Relaxed crystal structures

In2Sn (P-3m1), relaxed in r2SCAN+rVV10:
{"group": "P-3m1", "cell": {"a": 3.334, "c": 8.153}, "sites": [["Sn", "1a", 0, 0, 0], ["In", "2d", "1/3", "2/3", 0.3331]]}

In2Sn (P-3m1), relaxed in rev-vdW-DF2:
{"group": "P-3m1", "cell": {"a": 3.366, "c": 8.309}, "sites": [["Sn", "1a", 0, 0, 0], ["In", "2d", "1/3", "2/3", 0.3324]]}

Sn2Sb (P-3m1), relaxed in r2SCAN+rVV10:
{"group": "P-3m1", "cell": {"a": 4.295, "c": 5.361}, "sites": [["Sb", "1a", 0, 0, 0], ["Sn", "2d", "1/3", "2/3", 0.3285]]}

Sn2As (P-3m1), relaxed in r2SCAN+rVV10:
{"group": "P-3m1", "cell": {"a": 4.041, "c": 5.393}, "sites": [["As", "1a", 0, 0, 0], ["Sn", "2d", "1/3", "2/3", 0.3058]]}

Ag2Sn (P-3m1), relaxed in r2SCAN+rVV10:
{"group": "P-3m1", "cell": {"a": 3.148, "c": 6.931}, "sites": [["Sn", "1a", 0, 0, 0], ["Ag", "2d", "1/3", "2/3", 0.3429]]}

Hg2Sn (P-3m1), relaxed in r2SCAN+rVV10:
{"group": "P-3m1", "cell": {"a": 3.332, "c": 7.756}, "sites": [["Sn", "1a", 0, 0, 0], ["Hg", "2d", "1/3", "2/3", 0.3403]]}

AuSn2 (P-3m1), relaxed in r2SCAN+rVV10:
{"group": "P-3m1", "cell": {"a": 3.885, "c": 5.559}, "sites": [["Au", "1a", 0, 0, 0], ["Sn", "2d", "1/3", "2/3", 0.2976]]}

Au2Sn (P-3m1), relaxed in r2SCAN+rVV10:
{"group": "P-3m1", "cell": {"a": 3.908, "c": 4.901}, "sites": [["Sn", "1a", 0, 0, 0], ["Au", "2d", "1/3", "2/3", 0.3355]]}

Sn2Sb (I41/amd), relaxed in r2SCAN+rVV10:
{"group": "I4_1/amd", "origin": 1, "cell": {"a": 5.933, "c": 9.435}, "sites": [["Sb", "4a", 0, 0, 0], ["Sn", "8e", 0, 0, 0.3309]]}
